Relaxed structures from a DFT study of CHCCHCO adsorbed on Si-terminated CoSi2(111)

They can include metastable forms and reference structures, such as a clean host or a free molecule. Learned potentials proposed many of the starting structures, and made any amorphous part.

A slab (C4Co36H2OSi72), relaxed in rev-vdW-DF2 with the first 54 atoms held:
115
Lattice="11.3475 0 0 -5.6737 9.8272 0 0 0 27.5" pbc="T T F"
Si 0 2.184 6
Si 3.783 2.184 6
Si 7.565 2.184 6
Si -1.891 5.46 6
Si 1.891 5.46 6
Si 5.674 5.46 6
Si -3.782 8.735 6
Si 0 8.735 6
Si 3.783 8.735 6
Co 1.891 1.092 6.772
Co 5.674 1.092 6.772
Co 9.456 1.092 6.772
Co 0 4.368 6.772
Co 3.783 4.368 6.772
Co 7.565 4.368 6.772
Co -1.891 7.643 6.772
Co 1.891 7.643 6.772
Co 5.674 7.643 6.772
Si 0 0 7.544
Si 3.783 0 7.544
Si 7.565 0 7.544
Si -1.891 3.276 7.544
Si 1.891 3.276 7.544
Si 5.674 3.276 7.544
Si -3.783 6.552 7.544
Si 0 6.552 7.544
Si 3.783 6.552 7.544
Si 1.891 1.092 9.088
Si 5.674 1.092 9.088
Si 9.456 1.092 9.088
Si 0 4.368 9.088
Si 3.783 4.368 9.088
Si 7.565 4.368 9.088
Si -1.891 7.643 9.088
Si 1.891 7.643 9.088
Si 5.674 7.643 9.088
Co 0 0 9.861
Co 3.783 0 9.861
Co 7.565 0 9.861
Co -1.891 3.276 9.861
Co 1.891 3.276 9.861
Co 5.674 3.276 9.861
Co -3.783 6.552 9.861
Co 0 6.552 9.861
Co 3.783 6.552 9.861
Si 0 2.184 10.633
Si 3.783 2.184 10.633
Si 7.565 2.184 10.633
Si -1.891 5.46 10.633
Si 1.891 5.46 10.633
Si 5.674 5.46 10.633
Si -3.782 8.735 10.633
Si 0 8.735 10.633
Si 3.783 8.735 10.633
Si 5.679 3.229 12.199
Si -1.869 3.253 12.194
Si 1.918 3.252 12.187
Si 0.03 6.54 12.184
Si 3.82 6.541 12.188
Si -3.752 6.552 12.188
Si -5.65 9.823 12.185
Si -1.867 9.816 12.193
Si 1.916 9.815 12.186
Co 0.028 2.17 12.945
Co 1.927 5.448 12.921
Co 5.711 5.426 12.913
Co -1.868 5.457 12.925
Co 0.027 8.726 12.942
Co 3.804 8.73 12.947
Co 3.781 2.148 12.987
Co 7.575 2.16 12.951
Co -3.763 8.744 12.953
Si 5.686 1.071 13.745
Si 9.477 1.094 13.735
Si 3.803 4.348 13.688
Si 7.595 4.344 13.701
Si 0.029 4.36 13.678
Si -1.873 7.64 13.701
Si 1.909 7.633 13.691
Si 5.691 7.618 13.657
Si 1.89 1.079 13.795
Si 0.023 2.187 15.244
Si 5.713 5.404 15.216
Si -1.859 5.465 15.223
Si 1.938 5.485 15.225
Si -0.004 8.706 15.248
Si 3.776 8.748 15.242
Si 3.752 2.119 15.332
Si 7.573 2.138 15.268
Si -3.744 8.728 15.264
Co 5.694 7.566 15.928
Co 3.82 4.336 15.975
Co 7.592 4.333 16.011
Co 0.077 4.379 15.964
Co -1.883 7.631 16.015
Co 1.913 7.658 15.996
Co 5.708 1.034 16.066
Co 9.479 1.178 16.07
Co 1.782 1.067 16.241
Si -1.823 3.401 16.638
Si 3.798 6.516 16.622
Si 5.636 9.631 16.647
Si 5.69 3.25 16.679
Si 0.026 6.543 16.67
Si 7.574 6.512 16.661
Si -1.89 9.803 16.733
Si 1.975 3.372 16.805
Si 1.929 9.76 16.878
C 10.304 0.626 17.989
C 8.893 0.701 18.035
C 1.11 1.717 18.019
O 1.879 2.788 18.431
C -0.102 1.506 18.647
H 8.468 1.444 18.73
H -0.372 2.103 19.526

A slab (C4Co36H2OSi72), relaxed in rev-vdW-DF2 with the first 54 atoms held:
115
Lattice="11.3475 0 0 -5.6737 9.8272 0 0 0 27.5" pbc="T T F"
Si 0 2.184 6
Si 3.783 2.184 6
Si 7.565 2.184 6
Si -1.891 5.46 6
Si 1.891 5.46 6
Si 5.674 5.46 6
Si -3.782 8.735 6
Si 0 8.735 6
Si 3.783 8.735 6
Co 1.891 1.092 6.772
Co 5.674 1.092 6.772
Co 9.456 1.092 6.772
Co 0 4.368 6.772
Co 3.783 4.368 6.772
Co 7.565 4.368 6.772
Co -1.891 7.643 6.772
Co 1.891 7.643 6.772
Co 5.674 7.643 6.772
Si 0 0 7.544
Si 3.783 0 7.544
Si 7.565 0 7.544
Si -1.891 3.276 7.544
Si 1.891 3.276 7.544
Si 5.674 3.276 7.544
Si -3.783 6.552 7.544
Si 0 6.552 7.544
Si 3.783 6.552 7.544
Si 1.891 1.092 9.088
Si 5.674 1.092 9.088
Si 9.456 1.092 9.088
Si 0 4.368 9.088
Si 3.783 4.368 9.088
Si 7.565 4.368 9.088
Si -1.891 7.643 9.088
Si 1.891 7.643 9.088
Si 5.674 7.643 9.088
Co 0 0 9.861
Co 3.783 0 9.861
Co 7.565 0 9.861
Co -1.891 3.276 9.861
Co 1.891 3.276 9.861
Co 5.674 3.276 9.861
Co -3.783 6.552 9.861
Co 0 6.552 9.861
Co 3.783 6.552 9.861
Si 0 2.184 10.633
Si 3.783 2.184 10.633
Si 7.565 2.184 10.633
Si -1.891 5.46 10.633
Si 1.891 5.46 10.633
Si 5.674 5.46 10.633
Si -3.782 8.735 10.633
Si 0 8.735 10.633
Si 3.783 8.735 10.633
Si 1.896 3.248 12.195
Si -1.875 3.26 12.185
Si 5.704 3.263 12.194
Si -3.764 6.548 12.182
Si 0.042 6.541 12.183
Si 3.816 6.577 12.2
Si -5.655 9.811 12.187
Si -1.871 9.812 12.186
Si 1.916 9.807 12.183
Co 3.798 2.169 12.929
Co 1.933 5.446 12.92
Co -1.858 5.464 12.904
Co 5.691 5.467 12.941
Co -3.769 8.724 12.934
Co 0.023 8.716 12.932
Co 7.595 2.147 12.955
Co -0.011 2.154 12.967
Co 3.807 8.764 13.003
Si 7.587 4.365 13.648
Si 1.905 1.076 13.708
Si 5.683 1.069 13.703
Si 0.023 4.364 13.678
Si 3.813 4.356 13.708
Si -1.888 7.637 13.708
Si 1.911 7.631 13.713
Si 9.464 1.093 13.824
Si 5.693 7.639 13.756
Si 7.557 2.115 15.248
Si 3.793 2.152 15.233
Si -1.871 5.497 15.188
Si 1.943 5.451 15.228
Si -3.769 8.739 15.242
Si -0.035 8.685 15.23
Si 0.022 2.156 15.272
Si 5.742 5.456 15.268
Si 3.794 8.779 15.334
Co 7.636 4.312 15.949
Co 5.694 1.039 16.011
Co 1.9 1.097 16.02
Co 0.051 4.381 15.967
Co 3.831 4.353 16.015
Co -1.922 7.61 16.039
Co 1.905 7.625 16.006
Co 5.702 7.632 16.082
Co 9.418 1.184 16.362
Si 5.667 3.217 16.626
Si -1.77 3.392 16.572
Si 1.924 3.29 16.692
Si 0.011 6.545 16.667
Si 3.789 6.539 16.682
Si -5.603 9.795 16.736
Si -1.895 9.807 16.694
Si 7.574 6.521 16.869
Si 1.766 9.687 16.872
C 7.89 4.256 17.838
C 8.654 0.553 18.147
C 8.614 1.937 18.05
O 7.72 5.462 18.374
C 8.067 3.065 18.637
H 3.535 9.778 18.874
H 7.721 3.039 19.677
